Relaxed structures from a DFT study of these cases:
- Sn on Ga's site with added H near the interface of amorphous Al2O3 on amorphous InGa3Zn2O8
- Sn on Ga's site near the interface of amorphous Al2O3 on amorphous InGa3Zn2O8

They can include metastable forms and reference structures, such as a clean host or a free molecule. Learned potentials proposed many of the starting structures, and made any amorphous part.

A periodic cell (Al52Ga29HIn10O158SnZn20, charge +2), relaxed in r2SCAN:
271
Lattice="11 0 0 0 11 0 0 0 25.3497" pbc="T T T"
Ga 8.358 3.884 0.216
O 7.862 9.37 0.218
O 0.279 9.908 0.282
In 2.516 3.908 0.409
Zn 7.535 0.311 0.678
Zn 3.6 0.688 0.665
O 5.619 7.203 0.723
Ga 5.546 5.233 0.929
Ga 9.585 9.091 0.915
Ga 3.437 7.342 0.978
O 3.69 5.471 1.15
O 8.944 5.454 1.13
O 5.797 3.188 1.2
In 10.974 6.192 1.217
O 1.519 7.725 1.181
O 8.982 2.812 1.607
O 2.995 2.304 1.662
Zn 10.928 2.88 1.68
O 3.285 10.128 1.728
O 0.377 0.999 1.757
Zn 1.443 9.698 1.889
O 8.985 10.551 2.127
O 6.268 0.341 2.167
O 0.774 4.481 2.319
O 9.871 7.79 2.32
Ga 6.037 2.082 2.603
Zn 8.308 6.404 2.732
O 6.019 5.5 2.77
O 3.937 7.839 2.751
Ga 10.295 0.384 3.128
O 7.269 7.994 3.11
Zn 8.673 3.681 3.248
Ga 5.627 7.28 3.264
Ga 2.806 2.002 3.43
Ga 3.859 9.89 3.436
In 7.294 10.01 3.444
O 0.374 9.834 3.593
Zn 4.759 4.554 3.825
O 7.266 2.443 3.946
O 4.639 2.531 3.852
O 0.968 6.736 3.894
Ga 10.713 8.074 3.949
O 2.863 0.355 4.147
Ga 1.264 4.838 4.057
O 10.016 1.847 4.271
O 8.749 5.241 4.279
Zn 2.823 7.146 4.277
O 5.423 9.824 4.397
O 1.746 2.953 4.559
O 3.126 5.208 4.662
O 8.637 10.685 4.932
O 2.956 8.916 5.031
O 5.163 7.247 5.11
Zn 1.593 10.327 5.106
Ga 8.329 1.532 5.2
Ga 5.509 2.456 5.531
O 5.919 4.264 5.575
O 10.086 8.022 5.657
Zn 10.726 2.923 5.803
O 0.547 4.715 5.821
Ga 4.636 8.876 5.924
O 6.688 1.202 6.167
In 7.836 4.978 6.162
Zn 4.845 5.835 6.3
O 8.789 2.884 6.487
In 2.472 3.833 6.457
Zn 10.737 6.321 6.572
O 4.083 2.434 6.744
In 9.141 9.596 6.67
O 0.583 10.302 6.707
O 4.557 10.445 7.002
O 7.108 9.177 7.194
O 0.969 2.475 7.417
Ga 6.335 10.83 7.369
O 9.166 5.769 7.476
O 6.316 6.004 7.6
O 1.274 7.039 7.57
Zn 1.546 0.624 7.694
O 3.697 5.048 7.692
O 4.242 8.041 7.739
Ga 0.842 8.764 7.79
O 8.822 0.267 8.066
Ga 4.447 1.904 8.457
In 8.024 2.219 8.45
Zn 2.94 6.706 8.477
O 10.104 8.927 8.506
O 6.109 1.139 8.735
In 6.231 7.827 8.673
Ga 3.881 9.76 8.658
Ga 5.414 4.783 8.825
O 3.125 0.735 8.88
O 2.064 9.456 8.935
O 7.074 3.971 9.042
Ga 0.319 2.726 9.152
Zn 8.714 5.151 9.221
O 9.627 3.254 9.529
O 0.235 0.873 9.682
O 4.441 3.283 9.714
O 5.476 9.635 9.661
Ga 9.579 10.931 9.766
O 1.561 3.938 9.851
O 4.854 6.252 9.867
Ga 9.465 7.948 9.916
O 7.763 7.284 9.963
Zn 1.891 0.001 10.312
O 10.079 6.285 10.304
Zn 6.304 0.208 10.562
O 8.213 1.008 10.565
Ga 2.972 3.188 10.779
O 2.287 6.898 10.862
O 9.763 9.482 11.015
In 0.633 5.384 11.157
O 3.002 9.792 11.318
O 2.409 1.64 11.543
In 9.168 2.593 11.668
Zn 7.788 6.329 11.736
Sn 4.218 6.572 11.682
Ga 2.081 8.445 12.046
O 5.321 0.993 12.059
O 10.935 3.614 12.103
O 8.205 4.499 12.101
O 3.338 4.599 12.203
O 6.002 7.008 12.381
Zn 3.711 0.112 12.555
H 2.495 4.905 12.665
O 10.288 1.015 12.812
Ga 1.076 1.369 12.865
Ga 9.776 9.113 12.868
O 8.432 7.836 12.967
O 0.518 8.243 12.994
O 3.401 7.636 13.165
O 1.007 5.56 13.289
Ga 6.227 1.811 13.401
O 6.027 3.648 13.525
O 1.996 10.89 13.536
O 8.063 2.124 13.619
Ga 6.722 8.283 13.607
Al 7.853 4.107 13.793
O 6.559 10.076 13.81
Al 0.212 4.035 13.878
Zn 4.255 4.05 13.917
O 1.41 2.713 14.004
Al 0.774 7.005 14.297
O 9.709 10.002 14.465
Ga 9.434 0.923 14.599
O 9.557 4.097 14.576
O 7.473 5.604 14.762
O 4.215 5.72 15.005
Al 3.77 7.56 15.023
O 5.532 1.381 15.126
O 5.797 7.623 15.134
O 3.489 9.35 15.23
Al 2.095 10.444 15.236
O 10.358 7.225 15.274
O 2.108 6.843 15.379
Al 6.471 10.851 15.37
O 3.332 3.423 15.539
Al 5.891 5.808 15.657
Al 8.804 6.447 15.688
O 10.558 1.935 15.831
Al 1.5 2.506 15.811
O 0.875 4.301 15.762
O 8.073 0.381 15.924
Al 2.552 5.13 15.871
Al 10.009 8.955 15.959
O 0.726 9.622 16.049
O 2.332 0.969 16.053
O 8.331 8.173 16.09
Al 4.822 2.674 16.223
Al 9.808 3.558 16.376
O 5.85 4.12 16.458
O 5.819 9.784 16.581
Al 6.695 8.212 16.789
O 9.022 5.175 16.921
Al 4.164 9.37 16.924
O 8.133 2.864 16.95
O 4.086 7.623 17.029
O 6.726 6.363 17.202
Al 7.362 4.417 17.38
Al 8.019 1.205 17.508
O 2.649 5.271 17.613
O 4.376 1.93 17.7
O 2.914 10.22 17.671
O 1.614 2.593 17.758
Al 1.183 9.622 17.802
Al 2.736 1.041 17.946
O 10.27 9.118 18.102
O 10.393 3.479 18.174
Al 2.904 6.946 18.159
O 1.472 7.955 18.255
O 6.607 0.604 18.366
Al 1.291 4.332 18.397
O 9.454 0.837 18.465
Al 10.995 1.824 18.548
O 6.966 8.517 18.516
O 0.963 0.237 18.576
O 0.216 5.726 18.582
Al 9.559 5.051 18.965
Al 7.345 6.809 18.975
Al 10.833 7.429 18.978
O 7.596 4.769 19.098
O 9.09 6.849 19.096
Al 5.213 1.529 19.243
Al 9.566 10.278 19.338
O 4.745 9.351 19.529
Al 6.464 10.007 19.492
O 3.441 0.943 19.699
O 3.545 6.777 19.769
O 1.985 4.249 20.095
O 6.04 6.424 20.114
O 0.561 1.924 20.247
O 6.052 2.879 20.15
O 8.089 10.175 20.234
Al 1.094 0.172 20.475
Al 6.221 4.673 20.544
O 5.752 0.424 20.645
Al 4.968 7.833 20.564
O 2.178 9.737 20.581
O 9.89 4.691 20.682
O 0.271 7.482 20.694
Al 3.861 10.454 20.674
O 10.554 10.329 20.764
Al 3.042 5.496 20.853
Al 1.405 3.027 21.268
O 4.465 4.589 21.402
O 6.345 8.723 21.393
Al 6.667 1.771 21.5
Al 1.809 8.159 21.533
Al 0.146 5.816 21.566
O 3.701 8.225 21.847
Al 7.726 9.618 21.879
O 8.345 2.348 21.952
O 7.275 4.872 22.031
O 1.907 6.269 21.95
Al 8.951 4.194 22.132
O 1.098 0.427 22.268
O 2.78 2.446 22.269
O 0.525 3.999 22.406
O 3.989 10.916 22.491
Al 10.721 10.196 22.585
Al 4.224 3.379 22.671
O 9.19 9.066 22.712
O 7.198 0.137 22.831
O 9.872 6.017 22.792
O 5.709 2.436 22.852
Al 2.57 0.82 23.049
O 0.909 8.847 23.035
Al 6.656 5.768 23.433
O 5.09 6.412 23.409
Al 8.564 1.418 23.47
Al 9.332 7.477 23.539
Al 4.285 7.924 23.459
Al 5.463 10.822 23.509
O 10.04 0.493 23.879
O 9.324 3.714 23.927
O 7.653 7.126 24.007
Al 0.086 3.978 24.072
O 5.497 9.139 24.072
O 4.118 3.495 24.431
O 2.97 8.042 24.625
O 2.155 0.555 24.703
Al 5.763 2.592 24.769
O 6.697 4.588 24.817
Al 1.134 8.407 24.776
O 5.188 0.855 24.91
O 7.585 1.929 24.871
O 0.972 5.181 24.99
O 10.341 7.715 24.984
Al 6.656 8.199 25.044
O 0.571 2.612 25.088
Al 0.45 0.763 25.232

A periodic cell (Al52Ga29HIn10O158SnZn20, charge +2), relaxed in HSE06:
271
Lattice="11 0 0 0 11 0 0 0 25.3497" pbc="T T T"
Ga 8.357 3.888 0.21
O 7.839 9.362 0.238
O 0.284 9.905 0.29
In 2.52 3.89 0.395
Zn 7.269 0.243 0.525
Zn 3.604 0.683 0.647
O 5.611 7.198 0.723
Ga 5.544 5.232 0.907
Ga 9.575 9.098 0.934
Ga 3.434 7.322 0.964
O 3.691 5.455 1.117
O 8.942 5.458 1.121
O 5.811 3.164 1.19
In 10.964 6.181 1.196
O 1.514 7.703 1.169
O 8.977 2.84 1.616
O 0.381 1.012 1.734
O 2.998 2.303 1.66
Zn 10.919 2.891 1.654
O 3.296 10.144 1.748
Zn 1.467 9.655 1.878
O 6.273 0.318 2.181
O 9.031 10.478 2.205
O 0.752 4.492 2.329
O 9.894 7.769 2.325
Ga 6.07 2.062 2.59
O 6.012 5.486 2.74
Zn 8.33 6.414 2.735
O 3.94 7.829 2.734
Ga 10.355 0.359 3.102
O 7.264 7.988 3.08
Zn 8.614 3.694 3.242
Ga 5.632 7.267 3.225
Ga 2.83 1.991 3.43
Ga 3.884 9.908 3.445
In 7.333 9.993 3.429
O 0.421 9.811 3.602
O 4.67 2.513 3.832
Zn 4.764 4.533 3.796
O 0.988 6.739 3.925
O 7.286 2.384 3.957
Ga 10.728 8.066 3.953
Ga 1.283 4.841 4.053
O 2.881 0.354 4.166
O 10.059 1.72 4.335
O 8.724 5.234 4.283
Zn 2.84 7.146 4.265
O 5.457 9.814 4.383
O 1.777 2.956 4.549
O 3.149 5.204 4.646
O 3.009 8.91 5.034
O 5.208 7.227 5.091
Zn 1.623 10.296 5.126
O 8.508 10.625 5.063
Ga 8.363 1.492 5.217
Ga 5.537 2.46 5.509
O 5.956 4.254 5.537
O 10.072 8.004 5.648
Zn 10.746 2.916 5.811
O 0.57 4.701 5.809
Ga 4.694 8.847 5.885
O 6.726 1.275 6.249
In 7.859 4.956 6.173
Zn 4.864 5.796 6.264
In 2.483 3.812 6.449
O 8.825 2.871 6.479
Zn 10.769 6.312 6.58
O 4.104 2.414 6.705
In 9.158 9.536 6.726
O 0.632 10.239 6.745
O 4.653 10.412 6.978
Ga 6.418 10.834 7.339
O 7.138 9.163 7.389
O 0.979 2.511 7.461
O 9.19 5.739 7.475
O 6.324 5.944 7.581
O 1.326 7.03 7.557
O 3.708 5.029 7.654
O 4.296 8.043 7.747
Zn 1.396 0.642 7.764
Ga 0.864 8.727 7.86
O 8.864 0.257 8.109
Ga 4.444 1.832 8.399
In 8.067 2.212 8.437
Zn 2.975 6.666 8.496
O 10.122 8.855 8.519
Ga 3.817 9.761 8.524
In 6.228 7.707 8.692
O 3.119 0.649 8.793
O 6.103 1.048 8.769
Ga 5.42 4.727 8.817
O 7.103 3.938 9.019
O 2.084 9.371 9.037
Ga 0.369 2.768 9.223
Zn 8.802 5.119 9.236
O 9.651 3.232 9.549
O 4.447 3.216 9.613
O 0.284 0.863 9.674
O 4.854 6.223 9.848
Ga 9.604 10.96 9.822
O 1.6 3.965 9.901
O 5.235 9.64 9.88
O 7.777 7.277 9.973
Ga 9.49 7.919 9.961
Zn 1.994 0.003 10.352
O 10.133 6.266 10.358
O 8.241 1.056 10.586
H 4.64 9.479 10.649
Zn 6.336 0.465 10.653
Ga 3.06 3.248 10.816
O 2.312 6.892 10.9
O 9.758 9.489 11.023
In 0.718 5.387 11.268
O 3.091 9.788 11.43
O 2.41 1.671 11.511
In 9.156 2.639 11.718
Sn 4.203 6.399 11.717
Zn 7.778 6.343 11.777
O 5.29 1.089 12.13
O 10.967 3.568 12.122
O 3.537 4.532 12.085
O 8.164 4.498 12.143
Ga 2.145 8.404 12.102
O 5.975 7.036 12.335
Zn 3.673 0.202 12.659
O 10.268 1.05 12.823
Ga 1.042 1.498 12.83
Ga 9.78 9.133 12.891
O 8.41 7.883 12.964
O 0.555 8.333 13.05
O 3.437 7.564 13.171
O 0.703 5.657 13.346
O 1.944 0.006 13.544
Ga 6.191 1.9 13.486
O 8.03 2.135 13.624
Ga 6.68 8.285 13.597
O 5.993 3.712 13.698
Al 7.83 4.132 13.846
O 6.499 10.077 13.812
Al 0.169 4.069 13.914
Zn 4.109 4.086 13.862
O 1.391 2.769 14.041
Al 0.69 7.065 14.354
O 9.677 10.037 14.477
Ga 9.421 0.956 14.606
O 9.519 4.051 14.607
O 7.48 5.647 14.793
O 4.184 5.718 15.046
Al 3.731 7.539 15.011
O 5.761 7.623 15.129
O 5.498 1.387 15.163
O 3.401 9.352 15.185
Al 2.023 10.483 15.214
O 2.067 6.836 15.37
O 10.3 7.297 15.358
Al 6.452 10.859 15.367
O 3.302 3.438 15.561
Al 5.87 5.796 15.651
Al 1.483 2.52 15.835
O 0.834 4.307 15.823
Al 8.743 6.515 15.775
O 8.045 0.406 15.926
O 10.543 1.934 15.864
Al 2.522 5.14 15.888
Al 9.953 9.013 15.994
O 2.311 0.977 16.075
O 8.267 8.245 16.117
O 0.683 9.665 16.062
Al 4.798 2.712 16.236
Al 9.809 3.572 16.396
O 5.836 4.14 16.507
O 5.761 9.806 16.567
Al 6.619 8.227 16.787
Al 4.099 9.396 16.843
O 9.012 5.19 16.946
O 8.128 2.883 16.976
O 4.053 7.657 17.016
O 6.727 6.386 17.192
Al 7.354 4.43 17.394
Al 8.008 1.223 17.507
O 2.621 5.3 17.627
O 4.359 1.955 17.713
O 2.905 10.227 17.688
O 1.599 2.598 17.778
Al 1.166 9.642 17.801
Al 2.728 1.053 17.953
O 10.245 9.141 18.108
O 10.387 3.497 18.196
Al 2.886 6.974 18.162
O 1.449 7.977 18.259
O 6.592 0.621 18.362
Al 1.26 4.348 18.39
O 9.433 0.85 18.479
O 6.901 8.53 18.514
O 0.946 0.244 18.593
Al 10.984 1.835 18.553
O 0.195 5.747 18.605
Al 9.539 5.078 18.965
Al 7.321 6.833 18.969
Al 10.814 7.449 18.98
O 7.577 4.799 19.107
O 9.067 6.878 19.086
Al 5.2 1.551 19.25
Al 9.545 10.29 19.345
Al 6.444 10.053 19.455
O 4.753 9.374 19.596
O 3.444 0.95 19.705
O 3.539 6.8 19.768
O 1.972 4.262 20.088
O 6.032 6.447 20.126
O 6.038 2.91 20.15
O 8.06 10.132 20.222
O 0.548 1.929 20.255
Al 1.063 0.178 20.482
Al 6.213 4.699 20.545
Al 4.97 7.854 20.597
O 2.154 9.748 20.592
O 5.778 0.46 20.65
O 9.864 4.718 20.684
O 0.247 7.503 20.696
Al 3.828 10.462 20.676
Al 3.028 5.512 20.839
O 10.521 10.348 20.776
Al 1.394 3.044 21.256
O 4.448 4.607 21.411
Al 6.667 1.811 21.487
Al 0.126 5.831 21.55
Al 1.791 8.162 21.534
O 6.32 8.694 21.503
O 1.883 6.275 21.931
O 3.674 8.222 21.861
Al 7.713 9.606 21.877
O 8.339 2.36 21.958
O 7.264 4.878 22.037
Al 8.948 4.214 22.14
O 1.082 0.425 22.273
O 2.762 2.456 22.263
O 0.504 4.005 22.392
O 3.978 10.932 22.482
Al 10.707 10.194 22.59
Al 4.215 3.378 22.66
O 9.18 9.066 22.714
O 7.209 0.125 22.842
O 5.697 2.431 22.846
O 9.867 6.025 22.794
Al 2.554 0.83 23.035
O 0.893 8.845 23.039
Al 6.648 5.778 23.432
O 5.087 6.427 23.439
Al 8.561 1.412 23.462
Al 9.327 7.483 23.541
Al 4.278 7.937 23.464
Al 5.466 10.813 23.459
O 10.036 0.49 23.876
O 9.323 3.73 23.929
O 7.652 7.124 24.014
Al 0.084 3.975 24.06
O 5.475 9.155 24.1
O 4.114 3.462 24.423
O 2.962 8.047 24.63
O 2.163 0.563 24.692
Al 5.776 2.598 24.75
O 6.687 4.587 24.812
Al 1.122 8.407 24.775
O 5.248 0.82 24.912
O 7.585 1.942 24.852
O 0.975 5.157 24.995
O 10.329 7.726 24.991
Al 6.64 8.188 25.036
O 0.571 2.607 25.07
Al 0.451 0.759 25.219

A periodic cell (Al52Ga29HIn10O158SnZn20, charge +1, net moment 1 μB), relaxed in HSE06:
271
Lattice="11 0 0 0 11 0 0 0 25.3497" pbc="T T T"
Ga 8.366 3.917 0.207
O 7.873 9.36 0.214
O 0.282 9.902 0.277
In 2.525 3.901 0.398
Zn 7.527 0.29 0.654
Zn 3.59 0.683 0.654
O 5.606 7.205 0.692
Ga 5.544 5.239 0.905
Ga 9.592 9.079 0.916
Ga 3.45 7.338 0.959
O 3.692 5.468 1.112
O 8.96 5.475 1.115
O 5.804 3.174 1.184
In 10.984 6.186 1.208
O 1.524 7.713 1.16
O 8.985 2.844 1.589
Zn 10.93 2.886 1.649
O 0.371 1.002 1.728
O 2.982 2.305 1.655
O 3.288 10.131 1.736
Zn 1.453 9.672 1.88
O 9.007 10.53 2.14
O 6.292 0.322 2.156
O 0.767 4.486 2.314
O 9.892 7.786 2.316
Ga 6.06 2.062 2.58
O 6.014 5.5 2.733
Zn 8.326 6.409 2.734
O 3.949 7.831 2.731
Ga 10.331 0.372 3.108
O 7.264 7.997 3.055
Zn 8.65 3.668 3.249
Ga 5.636 7.272 3.248
Ga 2.825 1.994 3.428
Ga 3.871 9.894 3.437
In 7.319 9.998 3.436
O 0.395 9.823 3.595
O 4.663 2.506 3.819
Zn 4.772 4.534 3.797
O 7.291 2.391 3.923
O 0.98 6.739 3.878
Ga 1.285 4.836 4.045
Ga 10.721 8.067 3.953
O 2.866 0.346 4.143
O 10.037 1.779 4.293
O 8.723 5.231 4.27
Zn 2.83 7.144 4.255
O 5.447 9.803 4.371
O 1.775 2.96 4.543
O 3.145 5.212 4.625
O 3.002 8.907 5.02
O 8.572 10.637 5
O 5.214 7.225 5.098
Zn 1.616 10.298 5.126
Ga 8.347 1.5 5.2
Ga 5.51 2.45 5.511
O 5.942 4.243 5.522
O 10.056 7.995 5.637
Zn 10.719 2.932 5.824
O 0.557 4.71 5.791
Ga 4.688 8.845 5.891
O 6.7 1.226 6.175
In 7.851 4.956 6.164
Zn 4.855 5.788 6.267
O 8.794 2.868 6.472
In 2.464 3.815 6.458
Zn 10.76 6.314 6.586
O 4.08 2.406 6.699
In 9.159 9.547 6.713
O 0.621 10.235 6.739
O 4.642 10.415 6.972
O 7.128 9.157 7.343
Ga 6.413 10.835 7.335
O 0.954 2.517 7.449
O 9.189 5.726 7.474
O 1.325 7.033 7.541
O 6.328 5.933 7.569
O 3.7 5.029 7.653
O 4.293 8.043 7.736
Zn 1.38 0.647 7.761
Ga 0.858 8.727 7.866
O 8.843 0.255 8.096
Ga 4.427 1.833 8.397
In 8.065 2.222 8.456
Zn 2.969 6.668 8.498
O 10.114 8.857 8.521
Ga 3.811 9.762 8.522
O 6.1 1.062 8.747
In 6.235 7.705 8.674
O 3.105 0.646 8.793
Ga 5.423 4.727 8.827
O 2.083 9.357 9.044
O 7.104 3.949 9.058
Ga 0.363 2.767 9.223
Zn 8.793 5.127 9.241
O 4.442 3.214 9.615
O 9.649 3.239 9.561
O 0.275 0.859 9.668
O 4.855 6.232 9.84
Ga 9.593 10.95 9.813
O 1.598 3.963 9.902
O 5.231 9.654 9.878
O 7.773 7.28 9.975
Ga 9.489 7.92 9.968
Zn 1.977 10.992 10.35
O 10.121 6.263 10.375
Zn 6.328 0.455 10.64
O 8.234 1.053 10.586
H 4.637 9.485 10.647
Ga 3.057 3.246 10.819
O 2.306 6.896 10.906
O 9.758 9.486 11.035
In 0.719 5.386 11.268
O 3.089 9.791 11.436
O 2.405 1.666 11.52
In 9.149 2.638 11.715
Sn 4.204 6.402 11.714
Zn 7.78 6.338 11.774
O 5.293 1.091 12.132
O 10.965 3.562 12.131
O 3.534 4.532 12.09
Ga 2.142 8.405 12.103
O 8.164 4.494 12.165
O 5.98 7.03 12.348
Zn 3.662 0.219 12.644
O 10.26 1.052 12.841
Ga 1.035 1.498 12.83
Ga 9.781 9.128 12.896
O 8.416 7.87 12.986
O 0.559 8.335 13.071
O 3.433 7.564 13.181
O 0.705 5.651 13.358
Ga 6.191 1.895 13.489
O 1.94 0.01 13.553
O 8.028 2.135 13.647
Ga 6.682 8.28 13.599
O 5.993 3.705 13.726
O 6.506 10.071 13.826
Al 0.166 4.065 13.912
Zn 4.107 4.087 13.86
Al 7.83 4.121 13.861
O 1.382 2.764 14.054
Al 0.697 7.061 14.36
O 9.675 10.032 14.487
Ga 9.421 0.953 14.613
O 9.524 4.052 14.623
O 7.482 5.634 14.815
Al 3.731 7.536 15.012
O 4.184 5.714 15.059
O 5.765 7.617 15.139
O 5.501 1.382 15.174
O 3.4 9.348 15.199
Al 2.023 10.481 15.216
O 2.069 6.831 15.385
O 10.309 7.291 15.372
Al 6.454 10.856 15.376
O 3.302 3.433 15.567
Al 5.87 5.791 15.661
Al 1.482 2.515 15.842
O 0.836 4.301 15.847
Al 8.752 6.508 15.778
O 8.047 0.4 15.939
O 10.544 1.929 15.885
Al 2.525 5.134 15.895
Al 9.955 9.008 15.993
O 2.31 0.972 16.084
O 8.273 8.235 16.131
O 0.683 9.664 16.071
Al 4.8 2.708 16.237
Al 9.817 3.572 16.404
O 5.833 4.138 16.525
O 5.763 9.802 16.577
Al 6.621 8.222 16.792
Al 4.101 9.392 16.853
O 8.132 2.884 16.985
O 9.017 5.191 16.961
O 4.058 7.654 17.027
O 6.725 6.381 17.205
Al 7.356 4.43 17.4
Al 8.01 1.223 17.514
O 2.625 5.295 17.635
O 4.361 1.95 17.716
O 2.906 10.224 17.698
O 1.603 2.593 17.788
Al 1.169 9.64 17.807
Al 2.73 1.049 17.956
O 10.249 9.138 18.121
O 10.392 3.497 18.205
Al 2.886 6.971 18.163
O 1.45 7.974 18.263
O 6.596 0.618 18.369
Al 1.258 4.346 18.388
O 9.436 0.853 18.486
O 6.907 8.527 18.52
O 0.946 0.241 18.597
Al 10.988 1.833 18.554
O 0.197 5.748 18.608
Al 9.541 5.077 18.969
Al 7.322 6.83 18.974
Al 10.814 7.45 18.984
O 7.581 4.794 19.114
O 9.068 6.876 19.1
Al 5.202 1.544 19.25
Al 9.551 10.294 19.349
Al 6.446 10.042 19.468
O 4.749 9.371 19.589
O 3.442 0.948 19.71
O 3.536 6.799 19.771
O 1.97 4.261 20.091
O 6.028 6.439 20.123
O 6.042 2.902 20.151
O 8.066 10.145 20.227
O 0.551 1.928 20.259
Al 1.071 0.179 20.484
Al 6.215 4.693 20.545
Al 4.969 7.85 20.59
O 2.158 9.747 20.593
O 5.77 0.453 20.651
O 9.868 4.711 20.685
O 0.253 7.501 20.699
Al 3.835 10.46 20.681
Al 3.03 5.508 20.838
O 10.528 10.349 20.779
Al 1.399 3.041 21.26
O 4.448 4.599 21.401
Al 6.664 1.802 21.491
Al 1.797 8.162 21.533
O 6.333 8.694 21.47
Al 0.132 5.827 21.55
O 1.89 6.275 21.933
O 3.681 8.229 21.857
Al 7.713 9.61 21.878
O 8.338 2.358 21.959
O 7.267 4.879 22.035
Al 8.947 4.213 22.139
O 1.088 0.428 22.275
O 2.769 2.456 22.269
O 0.512 4.007 22.394
O 3.983 10.928 22.484
Al 10.712 10.195 22.59
Al 4.22 3.383 22.664
O 9.183 9.068 22.711
O 7.202 0.13 22.833
O 5.705 2.442 22.847
O 9.867 6.027 22.786
Al 2.562 0.828 23.041
O 0.899 8.847 23.035
Al 6.652 5.782 23.43
O 5.091 6.427 23.402
Al 8.548 1.403 23.459
Al 9.332 7.484 23.537
Al 4.29 7.94 23.457
Al 5.464 10.829 23.489
O 10.029 0.488 23.874
O 9.324 3.737 23.925
O 7.654 7.132 24.005
Al 0.086 3.975 24.06
O 5.489 9.158 24.086
O 4.12 3.491 24.421
O 2.971 8.05 24.619
O 2.151 0.554 24.69
Al 5.765 2.583 24.76
O 6.701 4.603 24.815
Al 1.134 8.407 24.77
O 5.182 0.854 24.893
O 7.585 1.92 24.858
O 0.978 5.158 24.992
O 10.346 7.715 24.977
Al 6.654 8.205 25.034
O 0.567 2.603 25.062
Al 0.447 0.759 25.216
